Relaxed structures from a DFT study of the aqueous cleavage of the Sn-O bond of Sn(OH)3-OSn(OH)3 (a cluster model of SnO2) by Cl⁻; 3 further explicit waters

They can include metastable forms and fragments. Learned potentials proposed many of the starting structures.

The reactants' complex (1 Cl, 12 H, 10 O and 2 Sn atoms, charge -1, singlet), relaxed in B3LYP-D4 in a continuum of water:
25
pbc="F F F"
O 1.238 -1.262 1.002
Sn 1.802 -0.01 -0.74
O 2.187 1.272 -2.252
O 2.189 -1.69 -1.803
O -0.269 -0.136 -1.266
Sn -2.117 -0.114 -0.188
O -1.322 -1.655 0.846
O -3.805 -0.154 0.944
O -2.95 -0.412 -1.982
Cl 2.21 0.665 3.186
O 1.082 1.665 0.518
O -1.509 1.74 0.336
O 3.602 0.252 0.142
H 1.478 -0.798 1.848
H 1.447 1.304 -2.878
H 0.246 -1.464 1.04
H -1.845 -1.874 1.634
H -4.426 0.542 0.676
H -3.906 -0.547 -1.883
H 1.362 1.522 1.461
H 0.077 1.779 0.522
H -0.356 -0.64 -2.092
H -2.037 2.095 1.07
H 2.121 -2.478 -1.242
H 3.499 0.395 1.101

The products' complex (1 Cl, 12 H, 10 O and 2 Sn atoms, charge -1, singlet), relaxed in B3LYP-D4 in a continuum of water:
25
pbc="F F F"
O -1.248 0.95 -0.769
Sn 0.853 1.225 -1.509
O 2.829 1.465 -1.946
O 1.322 1.178 0.657
O 1.046 -0.805 -1.441
Sn -0.971 -1.889 1.66
O -0.589 -3.027 3.273
O -1.737 -0.004 1.615
O -0.521 -2.594 -0.147
Cl -3.29 -2.808 1.583
O 0.044 1.106 -3.378
O 0.816 -0.911 1.999
O 0.562 3.222 -1.221
H -1.783 0.398 -1.364
H 3.062 2.406 -1.977
H -1.416 0.605 0.169
H -1.324 -3.64 3.435
H -2.705 -0.021 1.694
H 0.074 -1.939 -0.605
H -0.248 1.984 -3.67
H 0.95 1.926 1.152
H 1.973 -1.047 -1.288
H 1.574 -1.515 2.005
H 1.109 0.317 1.191
H -0.382 3.416 -1.117

An intermediate (1 Cl, 12 H, 10 O and 2 Sn atoms, charge -1, singlet), relaxed in B3LYP-D4 in a continuum of water:
25
pbc="F F F"
O -1.322 1.714 -0.414
Sn 0.737 1.288 -1.198
O 2.577 0.684 -1.832
O 1.443 1.421 0.738
O 0.187 -0.725 -0.657
Sn -0.685 -1.744 1.018
O -1.407 -2.56 2.737
O -1.893 -0.093 1.283
O 0.762 -3.172 0.878
Cl -2.273 -2.84 -0.531
O -0.117 0.959 -3.025
O 0.717 -0.505 2.183
O 0.948 3.313 -1.391
H -1.613 1.02 0.289
H 2.544 0.418 -2.764
H -1.384 2.589 0.003
H -1.1 -3.475 2.83
H -2.831 -0.338 1.273
H 1.314 -3.011 0.097
H -1.076 1.094 -2.98
H 1.235 2.281 1.133
H 0.032 -1.229 -1.473
H 1.51 -1.005 2.437
H 1.047 0.319 1.635
H 0.651 3.595 -2.27
